Relaxed structures from a DFT study of interstitial H near the interface of Al2O3 on GaN(0001)

They can include metastable forms and reference structures, such as a clean host or a free molecule. Learned potentials proposed many of the starting structures, and made any amorphous part.

A periodic cell (Al104Ga150H9N150O158, net moment 1 μB), relaxed in HSE06:
571
Lattice="11.037 11.47 0 -11.92 11.47 0 -0.3313 -0.3754 23.6772" pbc="T T T"
N -3.62 5.497 0.044
N 0.789 10.086 0.041
N -4.06 16.972 0.044
N 0.355 21.563 0.04
N 2.525 4.009 0.069
N -0.526 4.783 0.126
N -3.179 13.931 0.12
N 8.296 13.927 0.117
N 2.081 15.474 0.083
N -0.967 16.259 0.127
N 0.336 1.691 0.197
N 4.747 6.269 0.178
N -4.521 8.557 0.155
N 6.963 8.557 0.154
N -7.575 9.368 0.189
N 3.901 9.364 0.186
N -5.382 11.646 0.241
N 6.095 11.642 0.236
N -0.109 13.159 0.2
N 4.304 17.737 0.169
N 1.68 7.064 0.259
N -1.44 7.832 0.297
N -2.328 10.892 0.285
N 9.158 10.894 0.278
N 1.242 18.535 0.257
N -1.873 19.307 0.289
Ga -8.932 10.632 0.745
Ga 2.541 10.626 0.742
Ga -6.76 12.959 0.677
Ga 4.712 12.952 0.673
Ga -9.761 13.671 0.699
Ga 1.713 13.664 0.706
Ga -4.566 15.213 0.678
Ga 6.908 15.208 0.675
Ga -1.005 3.009 0.773
Ga 1.225 5.242 0.799
Ga -1.905 6.002 0.803
Ga -4.926 6.752 0.772
Ga 3.477 7.575 0.823
Ga 0.337 8.357 0.837
Ga -5.812 9.832 0.831
Ga 5.664 9.828 0.826
Ga -0.517 11.337 0.801
Ga -1.446 14.483 0.776
Ga -7.611 15.94 0.751
Ga 3.866 15.941 0.751
Ga 0.782 16.715 0.804
Ga -2.345 17.479 0.802
Ga -5.365 18.224 0.775
Ga 3.039 19.046 0.82
Ga -0.099 19.831 0.834
Ga -0.953 22.811 0.799
Ga -2.799 9.086 0.887
Ga 8.685 9.088 0.88
Ga -3.621 12.205 0.857
Ga 7.856 12.199 0.851
N 2.111 2.206 2.672
N -0.98 2.974 2.723
N 4.304 4.493 2.715
N 1.225 5.265 2.743
N -4.952 6.79 2.733
N 6.529 6.79 2.734
N -8.939 10.626 2.71
N 2.536 10.624 2.708
N -0.529 11.376 2.743
N 10.952 11.377 2.741
N -6.737 12.916 2.668
N 4.739 12.914 2.664
N 1.667 13.674 2.676
N -1.421 14.446 2.728
N -4.525 15.202 2.68
N 6.949 15.201 2.675
N 3.861 15.963 2.714
N 0.783 16.736 2.746
N -1.87 6.016 2.754
N 3.433 7.565 2.759
N 0.349 8.332 2.771
N -2.76 9.094 2.81
N 8.721 9.094 2.804
N -5.833 9.858 2.767
N 5.644 9.856 2.763
N -3.634 12.166 2.784
N 7.844 12.163 2.777
N -2.31 17.489 2.754
N 2.993 19.036 2.757
N -0.09 19.804 2.769
Ga -8.489 12.41 3.344
Ga 2.987 12.407 3.343
Ga -6.282 14.689 3.334
Ga 5.194 14.687 3.332
Ga 0.352 1.7 3.357
Ga 2.547 3.979 3.361
Ga -0.539 4.752 3.385
Ga -3.643 5.5 3.359
Ga 4.76 6.276 3.358
Ga 1.669 7.045 3.394
Ga -1.425 7.805 3.391
Ga -4.527 8.57 3.409
Ga 6.955 8.571 3.404
Ga -7.612 9.36 3.375
Ga 3.865 9.359 3.372
Ga 0.792 10.114 3.403
Ga -2.303 10.887 3.403
Ga 9.177 10.886 3.396
Ga -5.415 11.659 3.372
Ga 6.062 11.657 3.366
Ga -0.092 13.169 3.362
Ga -3.197 13.958 3.377
Ga 8.28 13.956 3.368
Ga 2.104 15.448 3.362
Ga -0.981 16.223 3.39
Ga -4.081 16.972 3.363
Ga 4.318 17.745 3.359
Ga 1.229 18.516 3.395
Ga -1.864 19.276 3.39
Ga 0.353 21.584 3.402
N 0.345 1.692 5.315
N 2.538 3.984 5.321
N -0.54 4.749 5.338
N -3.635 5.516 5.312
N 4.756 6.29 5.312
N 1.66 7.042 5.342
N -1.421 7.808 5.341
N 6.964 8.587 5.346
N -7.614 9.356 5.327
N 3.862 9.357 5.323
N 0.779 10.106 5.347
N 9.181 10.88 5.343
N -5.406 11.652 5.322
N 6.073 11.652 5.315
N -8.498 12.406 5.304
N 2.978 12.405 5.303
N -0.098 13.162 5.32
N -3.184 13.939 5.335
N 8.293 13.94 5.323
N -6.279 14.694 5.296
N 5.197 14.694 5.293
N 2.094 15.452 5.321
N -0.981 16.219 5.344
N -4.075 16.986 5.316
N 4.314 17.759 5.313
N 1.219 18.511 5.343
N -1.861 19.276 5.34
N 0.341 21.574 5.345
N -4.518 8.588 5.352
N -2.299 10.882 5.352
Ga 4.314 4.5 5.926
Ga 4.74 12.917 5.947
Ga 6.959 15.207 5.95
Ga 3.869 15.968 5.927
Ga -0.091 -0.086 5.987
Ga 2.101 2.2 5.971
Ga -0.975 2.962 5.971
Ga 1.221 5.261 5.984
Ga -1.873 6.024 5.963
Ga -4.953 6.795 5.952
Ga 6.527 6.795 5.952
Ga 3.429 7.567 5.951
Ga 0.34 8.321 5.986
Ga -2.738 9.091 5.977
Ga 8.742 9.091 5.973
Ga -5.848 9.872 5.965
Ga 5.631 9.869 5.957
Ga -8.937 10.628 5.974
Ga 2.54 10.629 5.975
Ga -0.533 11.386 5.996
Ga -3.637 12.151 5.97
Ga 7.844 12.151 5.957
Ga -6.736 12.919 5.952
Ga 1.659 13.669 5.975
Ga -1.414 14.432 5.982
Ga -4.518 15.208 5.958
Ga 0.78 16.729 5.989
Ga -2.313 17.493 5.969
Ga 2.987 19.036 5.953
Ga -0.101 19.79 5.987
N 2.092 2.198 7.933
N -0.967 2.952 7.93
N -4.072 3.74 7.899
N 4.313 4.512 7.87
N -1.878 6.021 7.912
N -4.944 6.814 7.897
N 6.537 6.813 7.896
N -8.057 7.571 7.902
N 3.423 7.574 7.899
N 0.341 8.313 7.94
N -2.721 9.09 7.926
N -5.852 9.886 7.915
N 5.628 9.88 7.902
N -8.95 10.626 7.924
N 2.527 10.628 7.923
N -11.999 11.372 7.942
N -3.637 12.137 7.926
N 7.849 12.14 7.909
N -6.749 12.923 7.901
N 4.728 12.919 7.894
N 1.65 13.668 7.937
N -1.405 14.42 7.944
N -4.513 15.209 7.91
N 3.866 15.979 7.871
N -2.318 17.489 7.92
N -0.099 19.781 7.94
N -3.159 20.559 7.923
N 1.211 5.261 7.957
N -0.522 11.374 7.952
N 0.77 16.728 7.96
Ga -2.747 2.453 8.534
Ga 2.571 3.981 8.529
Ga -6.715 6.297 8.49
Ga 4.765 6.301 8.492
Ga -4.507 8.617 8.518
Ga 6.973 8.616 8.515
Ga -7.62 9.36 8.541
Ga 3.86 9.365 8.538
Ga 6.068 11.671 8.547
Ga -3.187 13.922 8.542
Ga -6.293 14.705 8.515
Ga 5.187 14.702 8.503
Ga 2.124 15.446 8.543
Ga 0.338 1.668 8.613
Ga -0.583 4.746 8.567
Ga -3.641 5.527 8.556
Ga 1.674 7.059 8.57
Ga -1.419 7.787 8.582
Ga -10.694 10.082 8.609
Ga 0.785 10.083 8.614
Ga -2.29 10.878 8.582
Ga 9.189 10.879 8.573
Ga -5.419 11.677 8.574
Ga -8.5 12.399 8.578
Ga 2.976 12.4 8.584
Ga -0.096 13.137 8.633
Ga -1.02 16.217 8.58
Ga -4.084 16.998 8.563
Ga 1.231 18.524 8.574
Ga -1.86 19.258 8.585
N -6.701 6.315 10.413
N 4.779 6.326 10.412
N 6.986 8.669 10.445
N -6.3 14.726 10.446
N 5.184 14.722 10.43
N -2.743 2.459 10.471
N 2.597 3.978 10.489
N -0.614 4.742 10.542
N -3.669 5.532 10.518
N -1.416 7.751 10.534
N -4.499 8.67 10.451
N -7.631 9.37 10.481
N 3.849 9.38 10.475
N -2.267 10.883 10.529
N 9.215 10.887 10.52
N -5.456 11.732 10.534
N 6.049 11.719 10.49
N -8.528 12.392 10.535
N 2.953 12.396 10.54
N -3.181 13.923 10.477
N 2.152 15.445 10.504
N -4.114 17.002 10.528
N -1.855 19.224 10.54
N 0.329 1.635 10.603
N 1.694 7.031 10.555
N -10.682 10.018 10.574
N 0.798 10.017 10.579
N -0.098 13.102 10.632
N -1.049 16.214 10.556
N 1.252 18.498 10.558
Ga -4.093 3.717 11.05
Ga 1.209 5.219 10.971
Ga 0.778 16.686 11.003
Ga -1.011 2.929 11.138
Ga 4.38 4.575 11.098
Ga -4.971 6.869 11.066
Ga 6.506 6.875 11.085
Ga -7.993 7.581 11.086
Ga 3.488 7.592 11.087
Ga -2.712 9.106 11.093
Ga 8.77 9.113 11.091
Ga -5.858 9.922 11.072
Ga 5.628 9.927 11.059
Ga -1.447 14.397 11.142
Ga -4.531 15.185 11.053
Ga 3.929 16.022 11.07
Ga 2.104 2.212 11.155
Ga 0.331 8.234 11.247
Ga -8.945 10.607 11.202
Ga 2.535 10.612 11.211
Ga -3.644 12.144 11.177
Ga 7.837 12.145 11.164
Ga -6.809 13.012 11.195
Ga 4.709 12.983 11.157
Ga 1.679 13.683 11.208
Ga -1.95 6.021 11.271
Ga -11.992 11.272 11.288
Ga -0.514 11.264 11.303
Ga -2.391 17.493 11.272
Ga -0.107 19.706 11.251
H 2.792 5.116 12.664
H -3.588 12.087 12.715
H 7.883 12.114 12.705
O 1.033 5.016 12.823
O -4.892 7.372 12.833
O 6.603 7.436 12.834
O 0.658 16.51 12.836
O -7.598 7.486 12.888
O 3.92 7.554 12.878
O -2.408 8.949 12.919
O -6.164 9.972 12.886
O 5.335 10.043 12.871
O 4.381 13.356 12.942
O -4.582 14.78 12.868
O 6.871 14.833 12.872
O 4.305 16.218 12.923
O -6.925 16.326 12.908
O -2.825 20.454 12.922
O 1.836 2.439 12.986
O -7.25 13.534 12.972
O 1.407 13.944 13.05
O -1.077 2.994 13.082
O -2.436 6.128 13.137
O 0.215 7.836 13.148
O -0.249 10.689 13.1
O -8.915 10.828 13.083
O 2.548 10.832 13.096
O -1.513 14.474 13.081
O -2.885 17.621 13.134
O -0.677 22.202 13.09
O -0.206 19.336 13.165
Al -3.337 7.66 13.665
Al 5.155 14.749 13.744
Al -3.761 19.169 13.665
Al 0.538 3.532 13.785
Al -6.183 8.358 13.806
Al 5.306 8.432 13.805
Al -6.266 14.824 13.755
Al 0.074 15.068 13.789
Al -2.753 2.909 13.884
Al 4.071 6.085 13.873
Al 0.838 6.383 13.945
Al 4.166 10.954 13.934
Al -3.172 14.362 13.891
Al 3.58 17.522 13.92
Al 0.395 17.856 13.94
Al -7.329 10.851 13.967
Al -0.913 9.183 14.07
Al -1.334 20.701 14.067
Al 1.13 11.081 14.323
Al -10.337 11.162 14.299
Al -8.939 13.857 14.374
Al 2.38 13.853 14.549
O 2.446 6.222 14.725
O -4.521 8.611 14.848
O -3.243 12.795 14.754
O 8.224 12.813 14.76
O -0.73 16.708 14.825
O 1.982 17.667 14.77
O -0.267 5.257 14.86
Al -2.121 5.74 14.92
O 6.987 8.645 14.855
Al -2.584 17.22 14.912
O -7.229 9.392 14.991
O 4.278 9.472 14.969
O -6.366 11.941 14.967
O 5.109 11.962 15.03
O 3.671 15.034 15.007
O -7.766 15.134 14.964
O -6.39 6.839 15.053
O 5.077 6.899 15.063
O -1.858 7.625 15.106
O -2.267 19.108 15.104
O 0.447 0.802 15.184
O -2.512 4.035 15.172
O 0.691 9.555 15.231
O -2.043 10.234 15.206
O 9.47 10.281 15.227
O -8.827 12.216 15.17
O -0.004 12.212 15.196
O 2.625 12.199 15.219
O -5.245 14.443 15.228
O 6.213 14.456 15.226
O -2.945 15.5 15.174
O 0.284 21.121 15.23
O 1.456 3.127 15.289
Al -1.761 11.95 15.373
Al 9.734 12.013 15.377
O 0.893 14.597 15.367
Al -4.881 12.635 15.576
Al 6.598 12.656 15.598
O -3.939 5.954 15.688
O -4.395 17.422 15.656
Al -3.525 9.635 15.924
Al 7.992 9.653 15.94
Al -4.988 7.32 16.126
Al 6.51 7.342 16.115
Al -4.016 4.232 16.285
Al -4.454 15.699 16.29
Al 2.49 6.54 16.457
O -4.218 11.091 16.542
Al -7.406 12.316 16.475
Al 4.078 12.319 16.51
Al 1.966 17.948 16.522
Al 0.696 2.053 16.607
O 7.271 11.099 16.558
Al 0.181 13.418 16.644
Al -0.616 16.511 16.627
Al -0.098 5.188 16.654
Al -7.423 9.146 16.68
Al 4.112 9.197 16.655
Al 3.908 15.421 16.733
Al -7.589 15.452 16.702
O -1.107 1.569 16.799
O 0.772 6.704 16.793
O 2.664 8.237 16.834
O -1.587 12.893 16.841
O -8.915 8.21 16.853
Al 0.948 8.916 16.869
O 0.302 17.92 16.929
Al 0.541 20.605 16.887
O -1.716 5.85 16.977
Al -1.906 7.624 17.031
O -2.197 17.293 16.951
Al -2.289 19.078 17.025
O -3.544 8.288 17.087
O 7.992 8.29 17.08
O -5.768 12.892 17.183
O 5.731 12.922 17.216
O -8.089 13.849 17.26
O 3.379 13.829 17.297
O 3.201 5.23 17.392
O -6.17 8.036 17.353
O 5.36 8.086 17.355
O -0.758 8.902 17.443
O -7.504 10.758 17.446
O -6.007 15.995 17.358
O 5.482 15.984 17.377
O 2.797 16.678 17.419
O -1.137 20.372 17.433
O 0.163 3.673 17.483
O 4.006 10.772 17.482
O -0.478 15.003 17.513
O -2.961 3.841 17.766
O -3.413 15.288 17.77
Al -1.954 2.456 18.021
Al -2.344 13.931 18.019
Al -4.766 11.831 18.063
Al 6.706 11.823 18.075
O -10.392 12.903 18.122
O 1.074 12.852 18.125
O 1.523 9.796 18.453
O -9.92 9.877 18.473
Al -2.415 5.367 18.708
O 8.069 12.639 18.739
O -3.421 12.656 18.744
Al -2.859 16.828 18.695
O -1.809 7.214 19.024
Al -8.609 13.801 18.951
Al 2.839 13.779 18.977
O -2.217 18.685 18.99
Al -6.415 7.678 19.073
Al 5.073 7.691 19.06
Al -1.209 9.319 19.122
Al -1.631 20.796 19.108
O -5.573 10.798 19.24
Al 1.093 11.41 19.182
Al -10.375 11.476 19.201
Al -6.031 16.112 19.184
Al 5.444 16.105 19.205
O 5.922 10.794 19.266
O -0.635 11.027 19.315
O 1.681 15.145 19.349
O -1.062 22.518 19.29
Al 0.334 3.494 19.352
O 2.165 3.688 19.38
O -0.767 4.97 19.444
Al 2.927 5.339 19.372
O -6.834 6.012 19.43
O 4.644 6.02 19.395
O 1.646 6.644 19.436
O -7.738 8.822 19.413
O 3.745 8.817 19.442
O -2.8 10.128 19.38
O 8.701 10.125 19.377
Al -7.39 10.662 19.35
Al 4.103 10.652 19.375
Al -0.141 14.94 19.393
O -1.215 16.43 19.448
Al 2.485 16.785 19.378
O -0.91 2.231 19.457
O -1.364 13.668 19.509
O 1.238 18.119 19.469
O -8.52 12.086 19.593
O 2.945 12.057 19.603
Al 1.497 19.926 19.647
O -3.947 5.195 19.712
Al 1.932 8.446 19.652
Al -2.065 11.977 19.685
Al 9.437 11.993 19.682
O -7.1 14.744 19.669
O 4.353 14.745 19.68
O -4.389 16.675 19.702
Al -0.222 6.675 19.839
Al -0.636 18.138 19.805
O -4.993 8.106 19.946
O 6.493 8.101 19.948
Al -4.374 9.696 19.876
Al 7.129 9.684 19.873
O 0.094 8.499 20.099
O -0.328 19.98 20.07
O -10.338 11.203 21.133
O 1.14 11.165 21.131
O 0.537 3.632 21.3
O 3.045 5.159 21.303
O -7.506 10.627 21.319
O 3.977 10.621 21.333
O 6.289 13.571 21.349
O 0.09 15.1 21.315
O 2.603 16.598 21.305
O -2.608 12.104 21.417
O 8.888 12.115 21.408
O -5.186 13.573 21.356
O 2.032 8.635 21.472
O -9.443 8.663 21.466
O 2.951 13.748 21.548
O 5.359 16.244 21.537
O -6.119 16.253 21.537
O -2.517 3.856 21.588
O -0.714 6.313 21.569
O -4.249 9.762 21.644
O 7.255 9.756 21.64
O -8.505 13.762 21.558
Al -6.679 14.421 21.555
Al 4.79 14.414 21.558
O -2.959 15.334 21.59
O -1.138 17.793 21.551
Al -3.882 5.129 21.656
O -3.472 6.921 21.733
O -6.66 7.646 21.745
Al -8.753 11.936 21.678
Al 2.711 11.918 21.674
Al -4.321 16.604 21.651
O -3.898 18.393 21.728
O -1.88 20.74 21.745
Al 2.24 3.653 21.846
O 4.831 7.642 21.751
O -1.463 9.261 21.756
Al 0.469 9.583 21.77
Al 0.039 21.075 21.768
Al -0.871 4.513 21.92
Al -4.857 8.072 21.895
Al 6.632 8.071 21.894
Al -3.575 13.611 21.91
Al 7.899 13.61 21.911
Al 1.789 15.109 21.87
Al -1.315 15.997 21.921
Al 4.478 5.901 21.997
Al -7.82 9.012 22.011
Al 3.658 8.999 22.006
Al 4.031 17.366 21.983
Al -2.722 10.479 22.143
Al 8.775 10.484 22.136
Al -2.289 19.001 22.14
Al -1.865 7.526 22.15
H -0.017 1.296 22.855
H 1.348 6.718 22.918
H -5.675 11.239 22.899
H 5.797 11.235 22.894
H -0.465 12.764 22.858
H 0.905 18.184 22.916
N -8.827 11.986 23.654
N 2.644 11.981 23.653
N -6.66 14.34 23.659
N 4.812 14.335 23.653
